Relaxed surfaces of Ca9Nb7O24 (R-3)

Miller indices refer to the conventional cell with roughly a = 11.2 Å, c = 13.6 Å. A slab's termination, or an adsorbate's site, needn't be the most stable one. Unless it was free, the lattice is the bulk crystal's, which may come from another functional.

A (10-11) slab (18 Ca, 14 Nb and 48 O atoms), relaxed in PBEsol with the first 32 atoms held:
80
Lattice="7.9137 0 0 0.1054 7.913 0 0 0 31.0455" pbc="T T F"
O 0.638 5.972 12.883
O 2.356 0.808 13.129
O 3.703 6.133 13.35
Ca 0.211 0.208 13.487
Nb 4.168 0.208 13.487
O 2.257 3.698 13.491
Nb 0.263 4.164 13.487
Nb 4.22 4.164 13.487
O 6.183 4.631 13.484
O 4.738 2.196 13.625
O 6.085 7.521 13.845
O 7.803 2.357 14.092
Ca 2.026 1.999 15.255
Ca 2.451 6.079 15.422
O 3.727 0.238 15.487
O 4.196 4.337 15.463
O 0.434 4.732 15.474
Ca 6.111 2.171 15.623
Ca 6.294 6.012 15.555
O 0.945 7.791 15.629
O 6.182 0.116 16.902
O 0.288 2.254 16.977
O 6.252 4.268 17.297
Nb 0.263 0.26 17.444
Nb 4.22 0.26 17.444
O 4.392 2.235 17.391
Nb 0.316 4.216 17.444
Nb 4.273 4.216 17.444
O 4.154 6.198 17.497
O 2.294 4.165 17.59
O 0.345 6.179 17.911
O 2.259 0.404 17.985
O 0.28 4.673 7.634
Ca 6.536 6.137 7.651
O 0.448 7.521 7.685
Ca 2.056 6.003 7.913
O 6.12 7.811 9.125
O 7.85 2.197 9.29
Nb 0.162 0.293 9.429
Nb 0.21 4.117 9.434
O 2.206 3.966 9.503
O 6.138 4.559 9.494
O 3.825 6.155 9.537
Nb 4.184 0.275 9.608
O 4.426 2.204 9.575
Nb 4.191 4.197 9.589
O 2.152 0.471 9.864
O 0.502 6.107 9.97
O 7.513 0.425 11.334
Ca 6.12 2.237 11.418
Ca 2.148 2.403 11.384
Ca 2.331 6.379 11.413
O 4.522 0.095 11.492
O 0.116 3.651 11.538
O 4.179 4.038 11.507
Ca 6.56 6.268 11.554
O 7.639 0.607 19.28
Ca 2.426 2.285 19.32
O 4.697 0.34 19.353
O 0.269 3.538 19.432
O 4.421 4.31 19.422
Ca 2.344 6.372 19.451
Ca 6.287 6.463 19.472
Ca 5.99 2.278 19.579
O 2.341 0.355 20.844
O 0.146 6.084 20.968
O 3.927 2.393 21.096
Nb 0.321 4.189 21.219
O 2.285 4.462 21.302
O 4.484 6.393 21.293
O 6.265 4.042 21.377
Nb 4.297 4.441 21.421
Ca 0.254 0.332 21.452
Nb 4.182 0.401 21.533
O 6.083 0.91 21.604
O 0.38 2.746 22.621
Ca 2.584 2.625 23.023
Ca 6.007 2.517 23.095
O 3.924 0.852 23.316
O 4.311 3.961 23.284

A (10-11) slab (18 Ca, 14 Nb and 48 O atoms), relaxed in PBEsol with the first 31 atoms held:
80
Lattice="7.9137 0 0 0.1054 7.913 0 0 0 29.6814" pbc="T T F"
O 6.147 4.164 11.924
O 4.287 2.131 12.018
Nb 0.158 0.156 12.071
Nb 4.115 0.156 12.071
Nb 0.211 4.112 12.071
Nb 4.168 4.112 12.071
O 4.048 6.094 12.124
O 2.188 4.061 12.217
O 0.239 6.075 12.538
O 2.154 0.3 12.612
O 7.496 0.538 13.886
Ca 2.33 6.158 13.891
O 4.608 0.178 14.027
Ca 2.147 2.317 13.96
O 0.093 3.597 14.041
Ca 5.99 2.25 14.092
O 4.245 3.992 14.051
Ca 6.415 6.33 14.259
O 0.638 5.972 15.422
O 2.356 0.808 15.669
O 3.703 6.133 15.89
Ca 0.211 0.208 16.027
Nb 4.168 0.208 16.027
O 2.257 3.698 16.031
Nb 0.263 4.164 16.027
Nb 4.22 4.164 16.027
O 6.183 4.631 16.023
O 4.738 2.196 16.164
O 6.085 7.521 16.385
O 7.803 2.357 16.631
Ca 2.026 1.999 17.794
O 0.277 5.619 7.22
O 2.284 0.44 7.658
Ca 0.22 7.812 7.743
O 3.872 5.972 8.099
O 2.144 3.786 8.263
Nb 4.116 3.996 8.287
Nb 0.171 4.129 8.26
Nb 4.094 7.911 8.265
O 4.315 2.049 8.401
O 7.887 2.173 8.382
O 6.075 4.205 8.378
O 6.024 7.751 8.545
Ca 1.894 1.797 9.627
Ca 6.179 1.821 9.868
O 3.531 0.047 10.14
O 4.031 4.265 10.14
O 0.3 4.726 10.11
Ca 2.323 5.947 10.101
Ca 6.162 5.972 10.129
O 0.706 7.67 10.18
O 0.196 2.158 11.543
O 6.159 7.908 11.543
Ca 2.384 6.008 17.945
O 3.844 0.381 18.041
O 4.369 4.223 18.025
O 0.33 4.732 18.002
Ca 6.185 5.913 18.026
Ca 6.022 1.945 18.067
O 0.971 7.817 18.175
O 7.84 2.214 19.624
O 6.307 7.767 19.596
O 2.284 3.707 19.702
O 3.854 6.169 19.808
Nb 0.336 0.228 20.009
Nb 4.205 0.241 20.018
Nb 0.34 4.228 19.973
Nb 4.254 4.188 20.014
O 4.662 2.215 20.171
O 6.231 4.564 20.176
O 2.273 0.584 20.505
O 0.692 6.126 20.456
Ca 6.504 2.291 21.629
Ca 6.451 6.464 21.608
Ca 2.286 2.579 21.709
Ca 2.699 6.328 21.738
O 7.678 0.424 21.88
O 0.356 3.674 21.892
O 3.734 4.325 21.944
O 4.625 7.707 21.916
